Relaxed structures from a DFT study of these cases:
- a 2-atom Sb cluster on bare monoclinic HfO2(-111)
- a single Sb adatom on bare monoclinic HfO2(-111)
- a 3-atom Sb cluster on bare monoclinic HfO2(-111)
- a 4-atom Sb cluster on bare monoclinic HfO2(-111)
- a 5-atom Sb cluster on bare monoclinic HfO2(-111)
- a 6-atom Sb cluster on bare monoclinic HfO2(-111)

They can include metastable forms and reference structures, such as a clean host or a free molecule. Learned potentials proposed many of the starting structures, and made any amorphous part.

A slab (Hf36O72Sb2), relaxed in r2SCAN+rVV10 with the first 36 atoms held:
110
Lattice="11.8704 0 0 -4.9449 11.0328 0 0 0 27.3" pbc="T T F"
O 7.924 3.174 2
O 2.319 6.852 2
O -3.286 10.529 2
O 10.59 0.416 2.448
O 4.985 4.093 2.448
O -0.62 7.771 2.448
O 4.385 0.5 2.553
O -1.22 4.177 2.553
O 5.045 7.855 2.553
O 8.164 0.628 2.949
Hf 9.442 2.306 2.904
O 2.559 4.306 2.949
Hf 3.837 5.984 2.904
O -3.046 7.983 2.949
Hf -1.768 9.662 2.904
O 1.771 1.988 3.136
O 8.036 5.665 3.136
O 2.431 9.343 3.136
Hf 3.79 2.556 3.16
Hf -1.815 6.234 3.16
Hf 4.451 9.911 3.16
Hf 6.25 0.095 3.445
Hf 0.579 0.316 3.425
Hf 0.645 3.772 3.445
Hf 6.844 3.994 3.425
Hf 6.91 7.45 3.445
Hf 1.239 7.671 3.425
O 5.826 2.098 3.943
O 0.221 5.776 3.943
O 6.486 9.454 3.943
O -0.571 2.208 4.154
O 5.695 5.886 4.154
O 0.09 9.564 4.154
O 8.513 3.06 4.492
O 2.908 6.738 4.492
O -2.697 10.416 4.492
O 3.737 2.889 5.133
O -1.871 6.581 5.134
O 4.393 10.247 5.122
O 6.633 0.185 5.493
O 1.034 3.855 5.5
O 7.296 7.515 5.497
O 0.226 0.269 5.734
O 6.499 3.945 5.732
O 0.886 7.616 5.734
Hf 5.48 2.019 6.034
Hf -0.126 5.708 6.033
Hf 6.163 9.378 6.039
O 4.211 0.431 6.213
O -1.389 4.109 6.188
O 4.886 7.779 6.229
Hf -0.281 2.24 6.278
Hf 5.973 5.914 6.275
Hf 0.381 9.601 6.274
Hf 8.546 3.529 6.479
Hf 2.931 7.211 6.49
Hf -2.684 10.87 6.519
O 9.641 1.683 6.576
O 4.028 5.345 6.553
O -1.551 9.027 6.584
Hf 8.37 0.078 6.729
Hf 2.767 3.751 6.746
Hf -2.841 7.465 6.758
O 2.43 9.189 7.034
O 1.769 1.827 7.057
O 8.034 5.516 7.063
O 7.223 1.927 7.277
O 1.615 5.597 7.284
O -3.981 9.272 7.251
O 4.533 2.904 7.649
O -1.099 6.556 7.647
O 5.155 10.263 7.603
O -0.248 2.738 8.283
O 5.981 6.276 8.317
O 0.436 10.115 8.271
O 8.818 3.59 8.608
O 3.25 7.231 8.609
O -2.401 10.903 8.666
O 8.042 0.007 8.827
O 2.437 3.678 8.836
O -3.192 7.355 8.856
Hf 1.418 1.76 9.341
Hf 7.615 2.01 9.33
Hf 7.744 5.407 9.252
Hf 2.006 5.67 9.337
Hf 2.064 9.151 9.347
Hf -3.596 9.349 9.469
O 0.175 0.112 9.554
Hf 4.477 3.227 9.621
Hf -1.122 6.899 9.613
O 0.906 7.461 9.593
O 6.284 8.777 9.596
Hf 5.122 10.563 9.573
O 6.513 3.81 9.705
O 5.709 1.487 9.822
Hf 5.019 7.175 9.813
Hf -1.169 3.453 9.889
O 0.109 5.146 9.876
Hf -0.519 10.83 9.863
O -1.566 8.908 10.102
O 9.476 1.622 10.209
O 3.877 5.291 10.244
O 3.288 1.693 10.312
O -2.344 5.345 10.325
O 3.926 9.021 10.322
O 0.337 2.571 10.778
O 6.653 6.343 10.816
O 1.013 9.974 10.772
Sb -3.553 9.294 12.498
Sb 7.385 6.876 12.701

A slab (Hf36O72Sb2), relaxed in r2SCAN+rVV10 with the first 36 atoms held:
110
Lattice="11.8704 0 0 -4.9449 11.0328 0 0 0 27.3" pbc="T T F"
O 7.924 3.174 2
O 2.319 6.852 2
O -3.286 10.529 2
O 10.59 0.416 2.448
O 4.985 4.093 2.448
O -0.62 7.771 2.448
O 4.385 0.5 2.553
O -1.22 4.177 2.553
O 5.045 7.855 2.553
O 8.164 0.628 2.949
Hf 9.442 2.306 2.904
O 2.559 4.306 2.949
Hf 3.837 5.984 2.904
O -3.046 7.983 2.949
Hf -1.768 9.662 2.904
O 1.771 1.988 3.136
O 8.036 5.665 3.136
O 2.431 9.343 3.136
Hf 3.79 2.556 3.16
Hf -1.815 6.234 3.16
Hf 4.451 9.911 3.16
Hf 6.25 0.095 3.445
Hf 0.579 0.316 3.425
Hf 0.645 3.772 3.445
Hf 6.844 3.994 3.425
Hf 6.91 7.45 3.445
Hf 1.239 7.671 3.425
O 5.826 2.098 3.943
O 0.221 5.776 3.943
O 6.486 9.454 3.943
O -0.571 2.208 4.154
O 5.695 5.886 4.154
O 0.09 9.564 4.154
O 8.513 3.06 4.492
O 2.908 6.738 4.492
O -2.697 10.416 4.492
O 3.734 2.891 5.134
O -1.871 6.563 5.129
O 4.395 10.243 5.133
O 6.635 0.179 5.5
O 1.032 3.852 5.501
O 7.293 7.536 5.495
O 0.229 0.262 5.732
O 6.491 3.938 5.733
O 0.887 7.618 5.731
Hf 5.483 2.025 6.035
Hf -0.116 5.701 6.037
Hf 6.142 9.376 6.035
O 4.217 0.429 6.211
O -1.383 4.105 6.227
O 4.873 7.785 6.209
Hf -0.29 2.234 6.274
Hf 5.981 5.916 6.274
Hf 0.373 9.592 6.276
Hf 8.537 3.534 6.498
Hf 2.93 7.21 6.505
Hf -2.671 10.888 6.494
O 9.634 1.667 6.556
O 4.042 5.349 6.576
O -1.575 9.032 6.56
Hf 8.37 0.073 6.745
Hf -2.841 7.435 6.737
Hf 2.769 3.763 6.752
O 8.032 5.512 7.039
O 2.421 9.189 7.046
O 1.763 1.837 7.055
O 7.219 1.917 7.282
O 1.621 5.597 7.281
O -3.994 9.272 7.279
O 4.517 2.889 7.648
O -1.086 6.606 7.621
O 5.183 10.252 7.648
O -0.29 2.623 8.297
O 6.019 6.404 8.277
O 0.387 10.034 8.294
O 8.828 3.558 8.62
O 3.192 7.242 8.634
O -2.404 10.918 8.613
O 2.42 3.67 8.843
O -3.174 7.353 8.832
O 3.082 11.025 8.837
Hf 1.426 1.753 9.316
Hf 7.602 1.993 9.336
Hf -3.606 9.356 9.336
Hf 7.67 5.461 9.351
Hf 1.998 5.672 9.368
Hf 2.063 9.122 9.361
Hf 4.468 3.216 9.624
O 6.489 3.782 9.636
O 0.027 5.112 9.628
Hf -1.149 6.884 9.599
Hf 5.123 10.573 9.622
O 0.223 0.115 9.695
O 0.873 7.438 9.714
O 5.695 1.462 9.835
Hf -1.217 3.468 9.839
O 6.352 8.829 9.813
Hf 5.077 7.144 9.863
Hf -0.534 10.808 9.882
O 3.942 5.275 10.149
O 9.472 1.595 10.231
O -1.742 8.96 10.222
O 3.263 1.653 10.298
O -2.34 5.352 10.336
O 3.929 9.035 10.324
O 0.373 2.674 10.792
O 6.601 6.289 10.771
O 0.99 9.955 10.783
Sb 1.694 4.214 12.387
Sb 2.952 2.849 14.053

A slab (Hf36O72Sb2), relaxed in PBEsol with the first 36 atoms held:
110
Lattice="11.8704 0 0 -4.9449 11.0328 0 0 0 27.3" pbc="T T F"
O 7.924 3.174 2
O 2.319 6.852 2
O -3.286 10.529 2
O 10.59 0.416 2.448
O 4.985 4.093 2.448
O -0.62 7.771 2.448
O 4.385 0.5 2.553
O -1.22 4.177 2.553
O 5.045 7.855 2.553
O 8.164 0.628 2.949
Hf 9.442 2.306 2.904
O 2.559 4.306 2.949
Hf 3.837 5.984 2.904
O -3.046 7.983 2.949
Hf -1.768 9.662 2.904
O 1.771 1.988 3.136
O 8.036 5.665 3.136
O 2.431 9.343 3.136
Hf 3.79 2.556 3.16
Hf -1.815 6.234 3.16
Hf 4.451 9.911 3.16
Hf 6.25 0.095 3.445
Hf 0.579 0.316 3.425
Hf 0.645 3.772 3.445
Hf 6.844 3.994 3.425
Hf 6.91 7.45 3.445
Hf 1.239 7.671 3.425
O 5.826 2.098 3.943
O 0.221 5.776 3.943
O 6.486 9.454 3.943
O -0.571 2.208 4.154
O 5.695 5.886 4.154
O 0.09 9.564 4.154
O 8.513 3.06 4.492
O 2.908 6.738 4.492
O -2.697 10.416 4.492
O 3.736 2.906 5.133
O -1.868 6.588 5.12
O 4.396 10.245 5.131
O 6.638 0.177 5.497
O 1.031 3.849 5.494
O 7.294 7.542 5.494
O 0.231 0.264 5.727
O 6.495 3.942 5.732
O 0.889 7.625 5.726
Hf 5.478 2.027 6.024
Hf -0.113 5.696 6.035
Hf 6.14 9.37 6.027
O 4.208 0.43 6.174
O -1.393 4.102 6.176
O 4.867 7.781 6.197
Hf -0.28 2.246 6.267
Hf 5.987 5.927 6.276
Hf 0.372 9.599 6.272
Hf 8.537 3.542 6.496
Hf 2.92 7.179 6.496
Hf -2.679 10.902 6.488
O 9.644 1.673 6.573
O 4.055 5.348 6.586
O -1.558 9.037 6.602
Hf 8.379 0.095 6.735
Hf -2.834 7.435 6.738
Hf 2.756 3.777 6.765
O 1.761 1.846 7.049
O 8.026 5.521 7.04
O 2.427 9.179 7.054
O 1.628 5.596 7.249
O 7.221 1.918 7.274
O -3.986 9.284 7.277
O 4.51 2.874 7.644
O -1.145 6.523 7.61
O 5.179 10.243 7.636
O -0.262 2.732 8.269
O 6.044 6.45 8.279
O 0.451 10.177 8.276
O 8.836 3.567 8.611
O 3.246 7.253 8.644
O -2.358 10.938 8.606
O -3.154 7.377 8.844
O 3.088 11.027 8.821
O 2.423 3.712 8.856
Hf 2.146 9.076 9.224
Hf 1.4 1.821 9.339
Hf 7.619 1.998 9.323
Hf 7.695 5.459 9.335
O 0.815 7.532 9.262
Hf -3.596 9.375 9.323
Hf 2.033 5.716 9.437
O 0.234 0.132 9.602
Hf 4.487 3.235 9.604
O 6.503 3.779 9.598
Hf -1.13 6.909 9.582
Hf 5.137 10.595 9.601
O 0.071 5.168 9.729
Hf -1.193 3.503 9.85
Hf -0.58 10.868 9.799
O 5.73 1.446 9.915
Hf 5.114 7.145 9.885
O 6.381 8.854 9.878
O 4.009 5.236 10.132
O 9.478 1.594 10.205
O -1.714 9.021 10.216
O 3.28 1.679 10.288
O -2.33 5.358 10.311
O 3.945 9.059 10.288
O 0.324 2.633 10.763
O 6.631 6.271 10.773
O 0.97 9.841 10.805
Sb 1.589 6.373 12.384
Sb 0.677 8.8 12.59

A slab (Hf36O72Sb2), relaxed in rev-vdW-DF2 with the first 36 atoms held:
110
Lattice="11.8704 0 0 -4.9449 11.0328 0 0 0 27.3" pbc="T T F"
O 7.924 3.174 2
O 2.319 6.852 2
O -3.286 10.529 2
O 10.59 0.416 2.448
O 4.985 4.093 2.448
O -0.62 7.771 2.448
O 4.385 0.5 2.553
O -1.22 4.177 2.553
O 5.045 7.855 2.553
O 8.164 0.628 2.949
Hf 9.442 2.306 2.904
O 2.559 4.306 2.949
Hf 3.837 5.984 2.904
O -3.046 7.983 2.949
Hf -1.768 9.662 2.904
O 1.771 1.988 3.136
O 8.036 5.665 3.136
O 2.431 9.343 3.136
Hf 3.79 2.556 3.16
Hf -1.815 6.234 3.16
Hf 4.451 9.911 3.16
Hf 6.25 0.095 3.445
Hf 0.579 0.316 3.425
Hf 0.645 3.772 3.445
Hf 6.844 3.994 3.425
Hf 6.91 7.45 3.445
Hf 1.239 7.671 3.425
O 5.826 2.098 3.943
O 0.221 5.776 3.943
O 6.486 9.454 3.943
O -0.571 2.208 4.154
O 5.695 5.886 4.154
O 0.09 9.564 4.154
O 8.513 3.06 4.492
O 2.908 6.738 4.492
O -2.697 10.416 4.492
O 3.733 2.909 5.149
O -1.871 6.59 5.135
O 4.393 10.247 5.146
O 6.643 0.18 5.511
O 1.037 3.85 5.508
O 7.298 7.544 5.508
O 0.227 0.263 5.748
O 0.885 7.623 5.748
O 6.492 3.941 5.754
Hf 5.478 2.03 6.046
Hf 6.14 9.373 6.049
Hf -0.112 5.699 6.056
O 4.206 0.429 6.189
O -1.394 4.1 6.196
O 4.866 7.781 6.219
Hf -0.28 2.247 6.293
Hf 5.987 5.928 6.302
Hf 0.372 9.601 6.296
Hf 8.535 3.536 6.518
Hf 2.918 7.174 6.518
Hf -2.681 10.897 6.51
O 9.642 1.667 6.593
O 4.054 5.343 6.611
O -1.559 9.033 6.626
Hf 8.377 0.086 6.763
Hf 2.754 3.768 6.795
Hf -2.836 7.427 6.765
O 1.761 1.843 7.08
O 8.025 5.518 7.069
O 2.426 9.176 7.082
O 7.213 1.913 7.315
O 1.62 5.591 7.29
O -3.994 9.279 7.317
O -1.144 6.513 7.65
O 4.512 2.86 7.69
O 5.181 10.233 7.682
O -0.273 2.713 8.317
O 6.036 6.439 8.325
O 0.444 10.174 8.315
O 8.84 3.564 8.647
O -2.353 10.934 8.643
O 3.248 7.25 8.683
O 2.422 3.706 8.905
O -3.157 7.37 8.888
O 3.089 11.022 8.866
O 0.811 7.531 9.327
Hf 2.14 9.077 9.275
Hf 1.398 1.818 9.399
Hf 7.615 1.993 9.377
Hf 7.693 5.457 9.393
Hf -3.6 9.37 9.376
Hf 2.028 5.711 9.496
Hf -1.136 6.901 9.636
O 0.23 0.129 9.665
Hf 4.483 3.225 9.665
O 6.499 3.777 9.655
Hf 5.131 10.588 9.662
O 0.064 5.158 9.775
Hf -1.202 3.494 9.914
Hf 5.105 7.137 9.948
O 6.377 8.844 9.934
Hf -0.584 10.856 9.864
O 5.73 1.436 9.979
O 4.005 5.23 10.204
O 9.469 1.591 10.284
O -1.724 9.015 10.289
O 3.273 1.666 10.37
O -2.337 5.349 10.392
O 3.932 9.05 10.367
O 0.33 2.635 10.835
O 6.634 6.268 10.844
O 0.973 9.825 10.873
Sb 1.598 6.339 12.478
Sb 0.717 8.8 12.704

A slab (Hf36O72Sb2), relaxed in PBEsol with the first 36 atoms held:
110
Lattice="11.8704 0 0 -4.9449 11.0328 0 0 0 27.3" pbc="T T F"
O 7.924 3.174 2
O 2.319 6.852 2
O -3.286 10.529 2
O 10.59 0.416 2.448
O 4.985 4.093 2.448
O -0.62 7.771 2.448
O 4.385 0.5 2.553
O -1.22 4.177 2.553
O 5.045 7.855 2.553
O 8.164 0.628 2.949
Hf 9.442 2.306 2.904
O 2.559 4.306 2.949
Hf 3.837 5.984 2.904
O -3.046 7.983 2.949
Hf -1.768 9.662 2.904
O 1.771 1.988 3.136
O 8.036 5.665 3.136
O 2.431 9.343 3.136
Hf 3.79 2.556 3.16
Hf -1.815 6.234 3.16
Hf 4.451 9.911 3.16
Hf 6.25 0.095 3.445
Hf 0.579 0.316 3.425
Hf 0.645 3.772 3.445
Hf 6.844 3.994 3.425
Hf 6.91 7.45 3.445
Hf 1.239 7.671 3.425
O 5.826 2.098 3.943
O 0.221 5.776 3.943
O 6.486 9.454 3.943
O -0.571 2.208 4.154
O 5.695 5.886 4.154
O 0.09 9.564 4.154
O 8.513 3.06 4.492
O 2.908 6.738 4.492
O -2.697 10.416 4.492
O 3.732 2.889 5.133
O -1.871 6.562 5.128
O 4.394 10.241 5.132
O 6.632 0.18 5.498
O 1.03 3.853 5.499
O 7.291 7.537 5.493
O 0.23 0.261 5.73
O 6.492 3.936 5.73
O 0.888 7.615 5.729
Hf 5.479 2.021 6.029
Hf -0.118 5.696 6.03
Hf 6.138 9.371 6.028
O 4.213 0.427 6.206
O -1.388 4.103 6.218
O 4.869 7.782 6.205
Hf -0.287 2.236 6.271
Hf 5.983 5.918 6.27
Hf 0.376 9.594 6.271
Hf 8.532 3.531 6.497
Hf 2.924 7.206 6.506
Hf -2.676 10.885 6.493
O 9.635 1.668 6.558
O 4.042 5.349 6.577
O -1.573 9.032 6.564
Hf 8.37 0.075 6.748
Hf -2.84 7.437 6.74
Hf 2.77 3.765 6.754
O 8.026 5.512 7.038
O 2.416 9.188 7.044
O 1.758 1.837 7.055
O 7.22 1.913 7.278
O 1.618 5.592 7.282
O -3.993 9.269 7.276
O 4.515 2.887 7.644
O -1.09 6.597 7.618
O 5.18 10.248 7.641
O -0.287 2.642 8.291
O 6.019 6.412 8.271
O 0.39 10.045 8.287
O 8.824 3.56 8.619
O 3.189 7.242 8.634
O -2.408 10.921 8.611
O 2.42 3.67 8.839
O -3.177 7.352 8.829
O 3.08 11.023 8.833
Hf 1.423 1.751 9.309
Hf 7.604 1.994 9.33
Hf 7.666 5.457 9.342
Hf -3.605 9.359 9.33
Hf 2.001 5.673 9.37
Hf 2.061 9.118 9.352
Hf 4.463 3.213 9.619
O 6.485 3.78 9.628
Hf -1.153 6.881 9.592
Hf 5.119 10.571 9.613
O 0.219 0.115 9.681
O 0.028 5.116 9.658
O 0.868 7.437 9.703
O 5.696 1.464 9.845
Hf -1.216 3.468 9.839
O 6.354 8.833 9.828
Hf 5.08 7.145 9.858
Hf -0.531 10.807 9.874
O 3.943 5.275 10.148
O 9.47 1.593 10.222
O -1.743 8.96 10.211
O 3.264 1.65 10.288
O -2.343 5.352 10.325
O 3.929 9.035 10.313
O 0.367 2.662 10.792
O 6.598 6.281 10.765
O 0.984 9.944 10.776
Sb 1.766 4.168 12.327
Sb 2.968 2.887 14.107

A slab (Hf36O72Sb2), relaxed in rev-vdW-DF2 with the first 36 atoms held:
110
Lattice="11.8704 0 0 -4.9449 11.0328 0 0 0 27.3" pbc="T T F"
O 7.924 3.174 2
O 2.319 6.852 2
O -3.286 10.529 2
O 10.59 0.416 2.448
O 4.985 4.093 2.448
O -0.62 7.771 2.448
O 4.385 0.5 2.553
O -1.22 4.177 2.553
O 5.045 7.855 2.553
O 8.164 0.628 2.949
Hf 9.442 2.306 2.904
O 2.559 4.306 2.949
Hf 3.837 5.984 2.904
O -3.046 7.983 2.949
Hf -1.768 9.662 2.904
O 1.771 1.988 3.136
O 8.036 5.665 3.136
O 2.431 9.343 3.136
Hf 3.79 2.556 3.16
Hf -1.815 6.234 3.16
Hf 4.451 9.911 3.16
Hf 6.25 0.095 3.445
Hf 0.579 0.316 3.425
Hf 0.645 3.772 3.445
Hf 6.844 3.994 3.425
Hf 6.91 7.45 3.445
Hf 1.239 7.671 3.425
O 5.826 2.098 3.943
O 0.221 5.776 3.943
O 6.486 9.454 3.943
O -0.571 2.208 4.154
O 5.695 5.886 4.154
O 0.09 9.564 4.154
O 8.513 3.06 4.492
O 2.908 6.738 4.492
O -2.697 10.416 4.492
O 3.729 2.89 5.148
O -1.876 6.563 5.143
O 4.39 10.241 5.147
O 6.637 0.181 5.512
O 1.034 3.855 5.512
O 7.295 7.538 5.508
O 0.226 0.259 5.75
O 0.884 7.614 5.748
O 6.488 3.934 5.752
Hf 5.479 2.023 6.05
Hf 6.14 9.374 6.05
Hf -0.119 5.699 6.05
O 4.212 0.426 6.23
O -1.39 4.103 6.245
O 4.868 7.781 6.23
Hf -0.288 2.236 6.297
Hf 5.983 5.918 6.297
Hf 0.375 9.593 6.298
Hf 8.529 3.526 6.519
Hf 2.921 7.203 6.525
Hf -2.68 10.882 6.517
O 9.632 1.663 6.576
O 4.04 5.343 6.598
O -1.576 9.027 6.58
Hf 8.368 0.066 6.776
Hf 2.766 3.755 6.782
Hf -2.842 7.427 6.77
O 1.758 1.835 7.083
O 8.026 5.509 7.067
O 2.415 9.185 7.073
O 7.212 1.907 7.318
O 1.611 5.587 7.316
O -4 9.263 7.315
O 4.519 2.879 7.685
O -1.086 6.589 7.663
O 5.183 10.242 7.685
O -0.297 2.627 8.332
O 6.005 6.389 8.322
O 0.378 10.026 8.337
O 8.823 3.557 8.656
O 3.191 7.237 8.669
O -2.405 10.917 8.651
O 2.417 3.662 8.886
O -3.178 7.342 8.876
O 3.077 11.013 8.878
Hf 1.413 1.751 9.377
Hf 7.599 1.987 9.382
Hf 7.665 5.451 9.405
Hf 1.995 5.668 9.413
Hf 2.056 9.115 9.414
Hf -3.61 9.351 9.383
Hf 4.459 3.202 9.672
O 6.482 3.774 9.699
O 0.028 5.104 9.702
Hf -1.156 6.871 9.653
Hf 5.114 10.562 9.672
O 0.215 0.104 9.752
O 0.867 7.432 9.771
O 5.689 1.45 9.885
Hf -1.22 3.452 9.904
Hf 5.07 7.133 9.923
O 6.347 8.816 9.873
Hf -0.545 10.797 9.939
O 3.924 5.265 10.225
O 9.456 1.584 10.298
O -1.756 8.955 10.293
O 3.254 1.647 10.377
O -2.348 5.342 10.406
O 3.92 9.023 10.396
O 0.354 2.645 10.849
O 6.6 6.279 10.839
O 0.988 9.949 10.849
Sb 1.769 4.33 12.538
Sb 3.082 3.026 14.233

A slab (Hf36O72Sb3, net moment 1 μB), relaxed in r2SCAN+rVV10 with the first 36 atoms held:
111
Lattice="11.8704 0 0 -4.9449 11.0328 0 0 0 27.3" pbc="T T F"
O 7.924 3.174 2
O 2.319 6.852 2
O -3.286 10.529 2
O 10.59 0.416 2.448
O 4.985 4.093 2.448
O -0.62 7.771 2.448
O 4.385 0.5 2.553
O -1.22 4.177 2.553
O 5.045 7.855 2.553
O 8.164 0.628 2.949
Hf 9.442 2.306 2.904
O 2.559 4.306 2.949
Hf 3.837 5.984 2.904
O -3.046 7.983 2.949
Hf -1.768 9.662 2.904
O 1.771 1.988 3.136
O 8.036 5.665 3.136
O 2.431 9.343 3.136
Hf 3.79 2.556 3.16
Hf -1.815 6.234 3.16
Hf 4.451 9.911 3.16
Hf 6.25 0.095 3.445
Hf 0.579 0.316 3.425
Hf 0.645 3.772 3.445
Hf 6.844 3.994 3.425
Hf 6.91 7.45 3.445
Hf 1.239 7.671 3.425
O 5.826 2.098 3.943
O 0.221 5.776 3.943
O 6.486 9.454 3.943
O -0.571 2.208 4.154
O 5.695 5.886 4.154
O 0.09 9.564 4.154
O 8.513 3.06 4.492
O 2.908 6.738 4.492
O -2.697 10.416 4.492
O 3.737 2.904 5.134
O -1.869 6.584 5.13
O 4.396 10.241 5.133
O 6.639 0.173 5.499
O 1.032 3.856 5.5
O 7.299 7.538 5.5
O 0.226 0.262 5.73
O 6.494 3.944 5.735
O 0.888 7.624 5.732
Hf 5.48 2.031 6.03
Hf 6.146 9.373 6.034
Hf -0.122 5.709 6.054
O 4.212 0.43 6.186
O -1.39 4.102 6.193
O 4.871 7.783 6.205
Hf -0.284 2.247 6.271
Hf 5.985 5.928 6.281
Hf 0.365 9.6 6.276
Hf 8.54 3.539 6.498
Hf 2.93 7.181 6.493
Hf -2.677 10.9 6.487
O 9.638 1.673 6.561
O 4.048 5.349 6.578
O -1.565 9.042 6.594
Hf 8.38 0.091 6.73
Hf 2.756 3.766 6.759
Hf -2.823 7.426 6.759
O 1.76 1.847 7.039
O 8.027 5.521 7.053
O 2.426 9.179 7.054
O 7.213 1.918 7.276
O 1.626 5.602 7.276
O -3.99 9.281 7.286
O 4.507 2.873 7.646
O -1.129 6.544 7.634
O 5.179 10.248 7.64
O -0.278 2.691 8.282
O 6.026 6.429 8.288
O 0.435 10.138 8.293
O 8.827 3.549 8.607
O 3.234 7.255 8.641
O -2.372 10.947 8.603
O 3.085 11.028 8.819
O 2.412 3.695 8.852
O -3.158 7.373 8.874
Hf 2.133 9.08 9.222
Hf 1.389 1.815 9.346
Hf 7.605 1.994 9.33
Hf 7.678 5.455 9.342
Hf -3.613 9.378 9.333
Hf 2.003 5.703 9.413
O 0.823 7.52 9.384
O 0.223 0.126 9.636
Hf 4.476 3.225 9.611
O 6.491 3.776 9.615
Hf 5.127 10.594 9.611
O 0.063 5.15 9.722
Hf -1.147 6.9 9.668
Hf -0.601 10.86 9.816
O 5.714 1.442 9.895
Hf -1.207 3.489 9.862
Hf 5.093 7.143 9.894
O 6.356 8.843 9.854
O 3.979 5.228 10.123
O 9.465 1.592 10.225
O -1.738 9.057 10.222
O 3.268 1.67 10.31
O -2.355 5.317 10.317
O 3.919 9.065 10.305
O 0.324 2.636 10.773
O 6.613 6.276 10.782
O 0.996 9.887 10.818
Sb 2.047 6.578 12.515
Sb 1.215 9.257 12.766
Sb -0.617 7.138 12.861

A slab (Hf36O72Sb3, net moment 1 μB), relaxed in r2SCAN+rVV10 with the first 36 atoms held:
111
Lattice="11.8704 0 0 -4.9449 11.0328 0 0 0 27.3" pbc="T T F"
O 7.924 3.174 2
O 2.319 6.852 2
O -3.286 10.529 2
O 10.59 0.416 2.448
O 4.985 4.093 2.448
O -0.62 7.771 2.448
O 4.385 0.5 2.553
O -1.22 4.177 2.553
O 5.045 7.855 2.553
O 8.164 0.628 2.949
Hf 9.442 2.306 2.904
O 2.559 4.306 2.949
Hf 3.837 5.984 2.904
O -3.046 7.983 2.949
Hf -1.768 9.662 2.904
O 1.771 1.988 3.136
O 8.036 5.665 3.136
O 2.431 9.343 3.136
Hf 3.79 2.556 3.16
Hf -1.815 6.234 3.16
Hf 4.451 9.911 3.16
Hf 6.25 0.095 3.445
Hf 0.579 0.316 3.425
Hf 0.645 3.772 3.445
Hf 6.844 3.994 3.425
Hf 6.91 7.45 3.445
Hf 1.239 7.671 3.425
O 5.826 2.098 3.943
O 0.221 5.776 3.943
O 6.486 9.454 3.943
O -0.571 2.208 4.154
O 5.695 5.886 4.154
O 0.09 9.564 4.154
O 8.513 3.06 4.492
O 2.908 6.738 4.492
O -2.697 10.416 4.492
O 3.736 2.887 5.134
O -1.871 6.578 5.134
O 4.393 10.241 5.126
O 6.633 0.183 5.495
O 1.033 3.854 5.5
O 7.293 7.52 5.502
O 0.228 0.267 5.733
O 6.499 3.944 5.732
O 0.887 7.615 5.734
Hf 5.481 2.022 6.035
Hf -0.125 5.706 6.033
Hf 6.157 9.381 6.044
O 4.212 0.431 6.212
O -1.388 4.108 6.191
O 4.886 7.778 6.242
Hf -0.283 2.24 6.278
Hf 5.969 5.917 6.284
Hf 0.378 9.601 6.271
Hf 8.545 3.527 6.477
O 4.024 5.344 6.545
Hf 2.931 7.207 6.494
Hf -2.681 10.874 6.516
O 9.639 1.683 6.569
O -1.555 9.027 6.579
Hf 8.373 0.078 6.735
Hf 2.766 3.75 6.746
Hf -2.84 7.461 6.754
O 2.424 9.187 7.04
O 1.766 1.829 7.056
O 8.031 5.516 7.057
O 7.223 1.928 7.276
O 1.613 5.594 7.285
O -3.98 9.274 7.261
O 4.532 2.905 7.649
O -1.098 6.56 7.644
O 5.159 10.271 7.61
O -0.251 2.733 8.284
O 5.977 6.267 8.33
O 0.42 10.107 8.269
O 8.816 3.587 8.607
O 3.245 7.218 8.612
O -2.4 10.905 8.659
O 8.04 0.009 8.83
O 2.438 3.675 8.838
O -3.194 7.348 8.851
Hf 7.742 5.399 9.242
Hf 1.414 1.76 9.338
Hf 7.61 2.006 9.332
Hf 2.003 5.666 9.342
Hf 2.05 9.148 9.331
Hf -3.601 9.349 9.441
O 0.178 0.109 9.54
Hf 4.475 3.225 9.623
Hf -1.127 6.899 9.613
O 0.897 7.458 9.597
O 6.284 8.765 9.58
Hf 5.121 10.562 9.593
O 6.513 3.801 9.716
O 5.701 1.481 9.816
Hf 5.012 7.176 9.842
Hf -1.172 3.451 9.891
O 0.101 5.144 9.868
Hf -0.527 10.827 9.865
O -1.601 8.908 10.112
O 9.472 1.622 10.212
O 3.282 1.69 10.315
O -2.349 5.346 10.33
O 3.873 5.284 10.254
O 3.905 9.018 10.279
O 0.338 2.576 10.777
O 6.675 6.32 10.808
O 1.003 9.97 10.767
Sb -3.732 9.434 12.55
Sb 7.281 6.778 12.725
Sb 5.49 8.912 13.176
